Relaxed structures from a DFT study of Nb on Al's site at the superlattice intrinsic stacking fault on (111) in Al3Sc (Pm-3m)

They can include metastable forms and reference structures, such as a clean host or a free molecule. Learned potentials proposed many of the starting structures, and made any amorphous part.

A guest at one site (Al89NbSc30), relaxed in r2SCAN:
120
Lattice="8.6692 -5.0052 0 0 10.0104 0 -2.8897 -1.6684 23.5511" pbc="T T T"
Sc 5.776 -3.329 1.209
Al 1.441 -0.826 1.21
Al 4.331 -0.826 1.209
Al 7.22 -0.826 1.214
Al -0.004 1.675 1.213
Sc 2.886 1.675 1.21
Al 5.776 1.674 1.213
Al 1.441 4.178 1.212
Al 4.331 4.178 1.212
Al 7.221 4.179 1.211
Sc -0.004 6.682 1.21
Al 2.886 6.682 1.21
Al 7.222 -4.165 3.568
Sc 2.887 -1.662 3.563
Al 5.777 -1.662 3.569
Al 1.443 0.84 3.569
Al 4.333 0.84 3.567
Al 7.221 0.841 3.567
Sc -0.002 3.343 3.567
Al 2.888 3.343 3.57
Sc 5.778 3.342 3.566
Al 1.443 5.847 3.568
Al 4.334 5.846 3.569
Al -0.002 8.35 3.569
Al 4.336 -2.497 5.919
Al 7.224 -2.496 5.925
Sc -0.007 0.01 5.941
Al 2.889 0.003 5.921
Sc 5.784 0.009 5.935
Al 1.442 2.508 5.929
Al 4.339 2.509 5.925
Al 7.224 2.513 5.928
Al 0.001 5.01 5.926
Sc 2.887 5.006 5.937
Al 5.78 5.01 5.926
Al 1.448 7.516 5.919
Sc 5.779 -3.329 8.278
Al 1.444 -0.824 8.26
Al 4.346 -0.828 8.257
Al 7.239 -0.83 8.287
Al 0.002 1.663 8.313
Sc 2.897 1.665 8.28
Al 5.792 1.691 8.289
Al 1.438 4.162 8.292
Al 4.348 4.167 8.287
Al 7.236 4.181 8.314
Sc 0.017 6.682 8.279
Al 2.898 6.673 8.256
Al 7.301 -4.209 10.641
Sc 2.93 -1.686 10.553
Al 5.792 -1.588 10.633
Al 4.407 0.794 10.616
Al 7.155 0.809 10.614
Al 2.883 3.422 10.613
Al 1.522 5.807 10.615
Al 4.279 5.798 10.634
Al 1.411 0.777 10.67
Sc 5.774 3.342 10.673
Sc -0.001 3.351 10.673
Al 0.038 8.413 10.668
Sc 5.815 -3.35 12.956
Al 2.885 -3.339 12.976
Nb 1.536 -0.876 12.964
Al -1.257 -0.787 12.979
Al 4.34 -0.819 12.975
Al 0.06 1.495 12.98
Al 5.773 1.574 12.982
Sc 2.916 1.735 12.958
Al -1.55 4.209 12.982
Al 1.529 4.234 12.981
Al 4.255 4.255 12.981
Sc -0.038 6.629 12.958
Al 4.354 -4.169 15.321
Al 5.791 -1.678 15.324
Al 0.031 -1.637 15.276
Al -1.436 0.836 15.325
Al 1.438 0.8 15.274
Al 4.321 0.841 15.33
Sc -0.006 3.347 15.307
Al 2.88 3.329 15.341
Sc 5.772 3.343 15.306
Al -1.437 5.859 15.34
Al 1.436 5.852 15.331
Sc 2.931 -1.689 15.417
Al 5.777 -4.996 17.685
Al 1.422 -2.496 17.698
Al 4.345 -2.503 17.714
Sc -0.008 0.011 17.691
Al 2.877 0.025 17.697
Sc 5.772 0.011 17.669
Al -1.449 2.509 17.686
Al 1.442 2.505 17.676
Al 4.33 2.516 17.686
Al -0.009 5.009 17.687
Sc 2.882 5.015 17.67
Al -1.443 7.519 17.676
Al 2.885 -3.332 20.045
Al -1.45 -0.826 20.048
Al 1.438 -0.825 20.049
Al 4.333 -0.823 20.047
Al -0.004 1.678 20.047
Sc 2.883 1.68 20.048
Al 5.773 1.677 20.04
Al -1.449 4.18 20.042
Al 1.439 4.181 20.041
Al 4.331 4.181 20.042
Sc -0.009 6.683 20.047
Sc 5.779 -3.329 20.057
Al 4.33 -4.164 22.405
Al -0.004 -1.659 22.402
Sc 2.887 -1.66 22.405
Al 5.776 -1.659 22.405
Al -1.446 0.842 22.405
Al 1.44 0.843 22.404
Al 4.332 0.842 22.403
Sc -0.004 3.347 22.405
Al 2.885 3.346 22.402
Sc 5.775 3.346 22.405
Al -1.45 5.848 22.402
Al 1.441 5.847 22.401

A guest at one site (Al89NbSc30), relaxed in r2SCAN:
120
Lattice="8.6692 -5.0052 0 0 10.0104 0 -2.8897 -1.6684 23.5511" pbc="T T T"
Sc 5.777 -3.329 1.218
Al 1.442 -0.827 1.214
Al 4.331 -0.828 1.213
Al 7.223 -0.828 1.213
Al -0.002 1.675 1.213
Sc 2.887 1.676 1.216
Al 5.777 1.676 1.213
Al 1.442 4.178 1.214
Al 4.332 4.179 1.214
Al 7.222 4.178 1.212
Sc -0.003 6.68 1.216
Al 2.888 6.681 1.216
Al 7.225 -4.167 3.575
Sc 2.889 -1.663 3.57
Al 5.779 -1.661 3.574
Al 1.444 0.84 3.572
Al 4.334 0.839 3.574
Al 7.224 0.84 3.574
Sc 0 3.342 3.57
Al 2.887 3.344 3.574
Sc 5.779 3.342 3.57
Al 1.446 5.845 3.575
Al 4.333 5.846 3.575
Al -0.001 8.348 3.575
Al 4.333 -2.495 5.931
Al 7.228 -2.496 5.933
Sc -0.001 0.004 5.944
Al 2.891 0.002 5.932
Sc 5.782 0.004 5.945
Al 1.443 2.51 5.932
Al 4.339 2.509 5.931
Al 7.224 2.508 5.932
Al 0.002 5.008 5.934
Sc 2.892 5.01 5.945
Al 5.781 5.008 5.934
Al 1.447 7.513 5.93
Sc 5.783 -3.326 8.298
Al 1.453 -0.836 8.281
Al 4.338 -0.83 8.288
Al 7.234 -0.832 8.29
Al 0.002 1.682 8.284
Sc 2.893 1.675 8.293
Al 5.786 1.676 8.288
Al 1.44 4.175 8.287
Al 4.348 4.177 8.283
Al 7.221 4.173 8.288
Sc 0.001 6.677 8.295
Al 2.892 6.689 8.284
Al 7.306 -4.214 10.63
Sc 2.898 -1.662 10.637
Al 1.376 0.791 10.615
Al 4.417 0.795 10.608
Sc 0.014 3.336 10.647
Sc 5.784 3.342 10.64
Al 2.897 3.43 10.616
Al 1.526 5.802 10.63
Al 4.273 5.803 10.625
Al 0.008 8.423 10.625
Al 5.787 -1.573 10.653
Al 7.153 0.794 10.655
Sc 5.8 -3.359 12.947
Sc 2.882 1.679 12.901
Al 2.913 -3.418 12.962
Al -1.356 -0.804 12.963
Al 1.393 -0.785 12.969
Al 4.389 -0.791 13
Al 0.012 1.59 12.989
Al 5.776 1.607 13.001
Al -1.499 4.21 12.998
Al 1.523 4.211 12.989
Al 4.272 4.204 12.969
Sc 0.034 6.677 12.952
Al 4.351 -4.167 15.319
Al 0.008 -1.677 15.324
Sc 2.866 -1.722 15.316
Al 5.77 -1.632 15.312
Nb 4.363 0.821 15.276
Al -1.434 0.858 15.324
Al 1.532 0.851 15.336
Sc 0.008 3.335 15.321
Al 2.922 3.259 15.337
Sc 5.819 3.388 15.314
Al -1.478 5.837 15.311
Al 1.433 5.823 15.325
Al 2.915 0.044 17.62
Al 4.314 2.466 17.621
Al 5.771 -5.007 17.694
Al 1.446 -2.486 17.695
Al 4.337 -2.493 17.682
Sc -0.013 0.004 17.671
Sc 5.811 -0.012 17.719
Al -1.442 2.501 17.676
Al 1.451 2.505 17.68
Al 0.008 5.012 17.676
Sc 2.885 5.023 17.67
Al -1.448 7.509 17.684
Al 2.884 -3.332 20.048
Sc 5.772 -3.331 20.045
Al -1.448 -0.823 20.048
Al 1.446 -0.82 20.035
Al 4.32 -0.822 20.044
Al -0.005 1.675 20.043
Al 5.768 1.683 20.043
Al 1.442 4.181 20.045
Al 4.329 4.173 20.035
Sc -0.004 6.687 20.046
Sc 2.881 1.681 20.055
Al -1.442 4.176 20.057
Al 4.331 -4.161 22.404
Al -0.004 -1.657 22.402
Sc 2.884 -1.658 22.403
Al 5.775 -1.662 22.404
Al -1.447 0.842 22.404
Al 1.441 0.843 22.407
Al 4.329 0.846 22.406
Sc -0.002 3.346 22.409
Al 2.886 3.347 22.406
Sc 5.774 3.347 22.403
Al -1.446 5.85 22.406
Al 1.444 5.847 22.404

A guest at one site (Al89NbSc30), relaxed in r2SCAN:
120
Lattice="8.6692 -5.0052 0 0 10.0104 0 -2.8897 -1.6684 23.5511" pbc="T T T"
Sc 5.768 -3.325 1.214
Al 1.438 -0.824 1.214
Al 4.325 -0.823 1.212
Al 7.217 -0.824 1.215
Al -0.01 1.68 1.214
Sc 2.878 1.681 1.214
Al 5.771 1.678 1.214
Al 1.435 4.182 1.219
Al 4.323 4.184 1.219
Al 7.219 4.183 1.214
Sc -0.008 6.684 1.222
Al 2.881 6.686 1.219
Al 7.222 -4.164 3.575
Sc 2.886 -1.66 3.576
Al 5.776 -1.659 3.574
Al 1.44 0.842 3.574
Al 4.332 0.841 3.575
Al 7.22 0.841 3.576
Sc -0.004 3.345 3.577
Al 2.886 3.348 3.574
Sc 5.777 3.344 3.571
Al 1.442 5.847 3.577
Al 4.33 5.847 3.574
Al -0.003 8.353 3.577
Al 4.335 -2.497 5.932
Al 7.229 -2.496 5.933
Sc 0.002 0.005 5.947
Al 2.893 0.002 5.934
Sc 5.782 0.003 5.947
Al 1.445 2.509 5.934
Al 4.339 2.51 5.932
Al 7.224 2.511 5.934
Al 0.001 5.008 5.935
Sc 2.892 5.01 5.946
Al 5.781 5.005 5.933
Al 1.45 7.515 5.934
Sc 5.788 -3.333 8.291
Al 1.459 -0.835 8.285
Al 4.335 -0.834 8.288
Al 7.241 -0.836 8.289
Al 0.008 1.678 8.289
Sc 2.898 1.672 8.292
Al 5.787 1.68 8.286
Al 1.447 4.169 8.291
Al 4.35 4.17 8.285
Al 7.225 4.168 8.287
Sc 0.009 6.676 8.293
Al 2.899 6.683 8.287
Al 7.306 -4.214 10.627
Sc 2.902 -1.666 10.65
Al 5.793 -1.588 10.629
Al 1.385 0.79 10.631
Al 4.421 0.791 10.624
Al 7.166 0.792 10.63
Sc 5.791 3.335 10.648
Al 2.904 3.423 10.63
Al 1.531 5.799 10.629
Al 4.28 5.799 10.624
Al 0.012 8.421 10.624
Sc 0.015 3.335 10.658
Sc 2.915 1.659 12.935
Al 2.91 -3.423 12.964
Sc 5.8 -3.342 12.955
Al -1.356 -0.799 12.964
Al 1.387 -0.79 12.98
Al 4.423 -0.8 12.976
Al 0.026 1.574 12.978
Al 5.801 1.583 12.977
Al -1.506 4.213 12.969
Al 1.544 4.204 12.976
Al 4.275 4.208 12.98
Sc 0.02 6.666 12.954
Al 4.35 -4.182 15.302
Al 0.022 -1.667 15.302
Sc 2.906 -1.687 15.302
Al 5.784 -1.678 15.331
Al -1.432 0.84 15.32
Al 4.338 0.836 15.318
Sc -0.014 3.35 15.267
Sc 5.807 3.338 15.303
Al -1.429 5.848 15.329
Al 1.45 5.834 15.32
Al 1.485 0.875 15.371
Al 2.88 3.289 15.372
Al 5.783 -4.998 17.675
Al 1.445 -2.501 17.675
Al 4.35 -2.48 17.679
Sc -0.027 -0.047 17.66
Sc 5.781 0.005 17.667
Al 2.873 0.062 17.658
Al -1.376 2.518 17.699
Nb 1.449 2.505 17.686
Al 4.277 2.495 17.659
Al 0.026 4.947 17.697
Sc 2.922 5.061 17.66
Al -1.451 7.491 17.678
Al 1.437 -0.813 20.037
Al 4.332 -0.832 20.031
Al 0.01 1.713 19.989
Al 5.782 1.679 20.031
Al 1.416 4.147 19.989
Al -1.446 4.179 20.039
Al 4.318 4.178 20.038
Al 2.871 -3.338 20.052
Sc 5.754 -3.329 20.051
Al -1.449 -0.808 20.051
Sc 2.916 1.66 20.093
Sc -0.014 6.702 20.05
Al 4.324 -4.154 22.411
Al -0.014 -1.655 22.41
Sc 2.875 -1.655 22.399
Al 5.767 -1.654 22.405
Al 4.333 0.844 22.42
Al -1.448 0.85 22.395
Al 1.421 0.852 22.407
Sc -0.019 3.355 22.419
Al 2.87 3.359 22.406
Sc 5.768 3.355 22.399
Al 1.435 5.845 22.395
Al -1.456 5.854 22.406

A guest at one site (Al89NbSc30), relaxed in r2SCAN:
120
Lattice="8.6692 -5.0052 0 0 10.0104 0 -2.8897 -1.6684 23.5511" pbc="T T T"
Sc 5.762 -3.325 1.214
Al 1.439 -0.818 1.208
Al 4.31 -0.818 1.216
Al 7.221 -0.826 1.23
Al -0.015 1.682 1.215
Sc 2.871 1.686 1.229
Al 5.759 1.69 1.217
Al 1.431 4.185 1.215
Al 4.323 4.176 1.207
Al 7.212 4.186 1.221
Sc -0.014 6.69 1.214
Al 2.874 6.685 1.222
Al 7.218 -4.163 3.576
Sc 2.878 -1.656 3.574
Al 5.771 -1.658 3.577
Al 1.433 0.845 3.578
Al 4.325 0.846 3.581
Al 7.217 0.845 3.576
Sc -0.009 3.346 3.58
Al 2.88 3.35 3.58
Sc 5.768 3.349 3.573
Al 1.438 5.848 3.577
Al 4.323 5.849 3.575
Al -0.011 8.356 3.574
Al 4.33 -2.495 5.936
Al 7.223 -2.494 5.936
Al 2.886 0.008 5.935
Sc 5.777 0.007 5.95
Al 1.439 2.512 5.937
Al 4.334 2.512 5.934
Al 7.219 2.512 5.936
Al -0.003 5.011 5.937
Al 5.776 5.011 5.934
Al 1.44 7.515 5.933
Sc -0.004 0.008 5.95
Sc 2.886 5.013 5.953
Sc 5.783 -3.331 8.294
Al 1.455 -0.832 8.288
Al 4.331 -0.833 8.289
Al 7.234 -0.831 8.289
Al 0.002 1.682 8.289
Sc 2.894 1.674 8.295
Al 5.784 1.682 8.289
Al 1.439 4.173 8.291
Al 4.344 4.172 8.288
Al 7.22 4.173 8.29
Sc 0.004 6.679 8.295
Al 2.894 6.687 8.287
Al 7.303 -4.21 10.625
Sc 2.899 -1.667 10.647
Al 5.787 -1.582 10.628
Al 1.383 0.795 10.629
Al 4.415 0.796 10.628
Al 7.162 0.796 10.631
Al 2.897 3.421 10.631
Al 1.523 5.799 10.628
Al 4.27 5.801 10.628
Al 0.008 8.426 10.628
Sc 0.009 3.339 10.652
Sc 5.789 3.34 10.65
Sc 5.792 -3.339 12.944
Al 2.904 -3.422 12.972
Al -1.36 -0.795 12.974
Al 1.39 -0.796 12.971
Al 4.419 -0.794 12.972
Al 0.014 1.582 12.975
Al 5.793 1.588 12.978
Sc 2.905 1.667 12.954
Al -1.501 4.211 12.977
Al 1.528 4.21 12.978
Al 4.278 4.209 12.977
Sc 0.015 6.672 12.955
Al 4.361 -4.172 15.315
Al 0.025 -1.687 15.318
Sc 2.912 -1.678 15.296
Al 5.798 -1.683 15.317
Al -1.441 0.836 15.303
Al 1.478 0.829 15.316
Al 4.335 0.83 15.326
Sc 0.021 3.332 15.315
Al 2.908 3.326 15.313
Sc 5.799 3.326 15.316
Al -1.419 5.837 15.311
Al 1.453 5.848 15.326
Sc -0.018 0.019 17.615
Al 5.786 -5.003 17.683
Al 1.48 -2.469 17.729
Al 4.343 -2.502 17.674
Al 2.886 -0.035 17.726
Sc 5.812 0.003 17.655
Al -1.438 2.507 17.685
Al 1.46 2.492 17.677
Al 4.345 2.487 17.664
Al 0.025 5.016 17.663
Sc 2.91 4.987 17.655
Al -1.421 7.511 17.678
Al 2.871 -3.273 20.018
Sc 5.783 -3.331 20.042
Nb 1.449 -0.831 20.037
Al 4.274 -0.84 20.017
Sc 2.924 1.726 20.042
Al 5.783 1.67 20.039
Al -1.457 4.158 20.038
Al 1.45 4.177 20.039
Al 4.347 4.199 20.037
Sc -0.027 6.625 20.044
Al -1.375 -0.818 20.06
Al 0.026 1.611 20.057
Al 1.416 0.81 22.349
Al 4.332 -4.167 22.395
Sc 2.912 -1.675 22.45
Al 5.78 -1.657 22.394
Al 0.01 -1.622 22.351
Al -1.448 0.843 22.405
Al 4.322 0.84 22.402
Al 2.872 3.34 22.416
Sc 5.755 3.344 22.408
Sc -0.012 3.365 22.408
Al -1.452 5.864 22.417
Al 1.439 5.857 22.402

A guest at one site (Al89NbSc30), relaxed in r2SCAN:
120
Lattice="8.6692 -5.0052 0 0 10.0104 0 -2.8897 -1.6684 23.5511" pbc="T T T"
Sc 5.767 -3.308 1.221
Al 1.431 -0.829 1.212
Al 4.33 -0.81 1.227
Al 7.218 -0.817 1.213
Al -0.019 1.668 1.228
Sc 2.865 1.673 1.221
Al 5.791 1.715 1.162
Al 7.194 4.144 1.158
Al 1.443 4.173 1.204
Al 4.332 4.179 1.215
Al 2.892 6.684 1.205
Sc 0.025 6.663 1.261
Al 7.216 -4.168 3.569
Sc 2.877 -1.651 3.571
Al 5.766 -1.654 3.583
Al 1.432 0.848 3.583
Al 4.332 0.849 3.57
Al 7.201 0.85 3.577
Sc -0.016 3.348 3.571
Al 2.876 3.352 3.577
Sc 5.761 3.355 3.588
Al 1.443 5.847 3.592
Al 4.322 5.854 3.578
Al -0.019 8.366 3.578
Al 4.326 -2.491 5.937
Al 7.218 -2.491 5.935
Sc -0.011 0.011 5.949
Al 2.881 0.009 5.936
Sc 5.77 0.012 5.95
Al 1.436 2.514 5.937
Al 4.328 2.514 5.94
Al 7.213 2.516 5.941
Al -0.007 5.012 5.936
Al 5.771 5.014 5.942
Al 1.443 7.522 5.936
Sc 2.884 5.015 5.956
Sc 5.779 -3.327 8.301
Al 1.451 -0.83 8.289
Al 4.324 -0.831 8.291
Al 7.231 -0.83 8.29
Al -0.001 1.684 8.288
Sc 2.889 1.676 8.302
Al 5.778 1.687 8.29
Al 1.436 4.174 8.293
Al 4.341 4.177 8.292
Al 7.214 4.176 8.291
Sc 0 6.682 8.296
Al 2.889 6.69 8.29
Al 7.301 -4.21 10.629
Al 5.783 -1.58 10.63
Al 1.377 0.798 10.632
Al 4.409 0.797 10.631
Al 7.157 0.797 10.631
Al 2.891 3.425 10.632
Al 1.518 5.804 10.631
Al 4.264 5.803 10.631
Al 0.003 8.429 10.631
Sc 2.893 -1.664 10.652
Sc 0.003 3.341 10.652
Sc 5.783 3.341 10.655
Al 2.898 -3.415 12.979
Sc 5.786 -3.336 12.95
Al -1.367 -0.793 12.978
Al 1.383 -0.792 12.979
Al 4.413 -0.794 12.977
Al 0.009 1.587 12.977
Al 5.788 1.586 12.978
Sc 2.896 1.67 12.955
Al -1.508 4.213 12.976
Al 1.523 4.215 12.977
Al 4.271 4.215 12.978
Sc 0.007 6.675 12.952
Al 4.355 -4.168 15.319
Al 0.013 -1.679 15.321
Sc 2.904 -1.672 15.315
Al 5.79 -1.681 15.316
Al -1.441 0.836 15.319
Al 1.462 0.836 15.317
Al 4.341 0.835 15.315
Sc 0.009 3.335 15.306
Al 2.9 3.328 15.32
Sc 5.794 3.333 15.312
Al -1.424 5.843 15.314
Al 1.449 5.842 15.319
Sc 5.802 -0.008 17.647
Al 5.797 -5.005 17.667
Al 1.459 -2.509 17.668
Al 4.351 -2.499 17.682
Sc 0.018 -0.008 17.663
Al 2.914 -0.012 17.673
Al -1.431 2.496 17.673
Al 1.455 2.503 17.659
Al 4.362 2.497 17.673
Al 0.018 5.004 17.674
Sc 2.91 5.004 17.663
Al -1.436 7.501 17.682
Sc 5.797 -3.354 20.033
Al 2.914 -3.328 20.022
Al -1.433 -0.848 20.022
Al 1.462 -0.828 20.037
Al 0.004 1.665 20.044
Sc 2.87 1.688 19.992
Al -1.441 4.175 20.036
Al 1.454 4.179 20.045
Al 4.345 4.164 20.036
Sc 0.03 6.678 20.031
Al 4.367 -0.8 20.089
Al 5.773 1.636 20.087
Al 4.338 -4.165 22.401
Al 0.003 -1.663 22.399
Sc 2.865 -1.714 22.401
Al 5.761 -1.605 22.38
Nb 4.338 0.838 22.398
Al -1.429 0.858 22.399
Al 1.514 0.851 22.422
Sc 0.004 3.342 22.4
Al 2.914 3.282 22.421
Sc 5.813 3.393 22.398
Al -1.505 5.835 22.381
Al 1.437 5.825 22.399
